Relaxed structures from a DFT study of interstitial Pt in SiC (P63mc)

They can include metastable forms and reference structures, such as a clean host or a free molecule. Learned potentials proposed many of the starting structures, and made any amorphous part.

A periodic cell (C48PtSi48, charge +1, atomic moments summing to 0.6 μB), relaxed in r2SCAN:
97
Lattice="0 0 10.0772 9.2335 5.3309 0 0 10.6619 0" pbc="T T T"
Si 4.611 2.67 0.005
Si 6.166 5.34 0.016
Si 4.638 8.014 0.004
Si 7.703 8.001 0.005
Si 0.001 10.658 0
Si 3.079 10.658 0
Si 6.147 10.671 0.015
Si 7.676 13.345 0.003
C 1.539 2.576 1.787
C 4.61 2.666 1.894
C 3.091 5.324 1.852
C 6.161 5.336 1.898
C 1.54 8.003 1.886
C 4.643 8.009 1.876
C 7.702 7.997 1.895
C 3.083 10.65 1.885
C 6.151 10.667 1.897
C 9.218 10.657 1.851
C 7.669 13.34 1.874
C 9.228 15.98 1.885
Si 1.535 4.339 2.346
Si 0.001 1.759 2.504
Si 4.618 4.444 2.503
Si 7.69 4.442 2.518
Si 3.11 7.127 2.474
Si 6.163 7.112 2.52
Si 1.538 9.778 2.506
Si 4.618 9.775 2.519
Si 7.691 9.776 2.504
Si 3.075 12.422 2.504
Si 6.146 12.442 2.52
Si 9.201 12.46 2.474
C 1.523 4.008 4.14
C 4.714 4.416 4.407
C 7.695 4.448 4.413
Pt 1.541 5.904 4.369
C 6.169 7.116 4.418
C 9.207 7.059 4.408
C 3.193 7.24 4.394
C 7.599 9.749 4.409
C 1.54 9.831 4.403
C 4.613 9.79 4.414
C 3.105 12.396 4.408
C 6.146 12.444 4.418
C 9.128 12.579 4.393
Si 9.214 5.321 5.041
Si 6.215 5.352 5.046
Si 7.702 7.978 5.044
Si 3.097 10.657 5.042
Si 6.093 10.683 5.045
Si 4.614 13.31 5.043
Si 1.537 2.51 5.06
Si 4.685 8.053 5.07
Si 1.542 8.159 5.115
Si 7.632 13.379 5.07
Si 3.48 5.43 5.22
Si 8.836 10.763 5.22
C 1.539 2.665 6.929
C 4.617 2.67 6.926
C 6.166 5.347 6.934
C 9.23 5.332 6.924
C 4.636 8.017 6.949
C 7.695 8 6.926
C 3.082 10.664 6.925
C 6.146 10.678 6.932
C 7.678 13.347 6.949
C 3.138 5.347 7.013
C 1.54 8.029 6.96
C 9.175 10.677 7.012
Si 3.089 3.543 7.565
Si 6.144 3.573 7.574
Si 1.541 6.237 7.552
Si 7.705 6.227 7.57
Si 4.669 6.255 7.62
Si 3.096 8.902 7.582
Si 6.171 8.905 7.574
Si 9.225 8.873 7.566
Si 1.54 11.536 7.555
Si 4.609 11.559 7.569
Si 7.646 11.585 7.619
Si 9.219 14.232 7.582
C 0.005 3.549 9.444
C 3.077 3.549 9.444
C 1.541 6.224 9.442
C 1.541 11.518 9.425
C 6.143 3.57 9.458
C 4.642 6.24 9.48
C 7.702 6.225 9.459
C 3.09 8.885 9.463
C 6.173 8.901 9.459
C 4.614 11.556 9.459
C 7.672 11.571 9.478
C 9.226 14.215 9.463
Si 1.54 2.625 10.021
Si 3.092 5.335 10.052
Si 1.54 8.001 10.073
Si 9.221 10.667 10.051
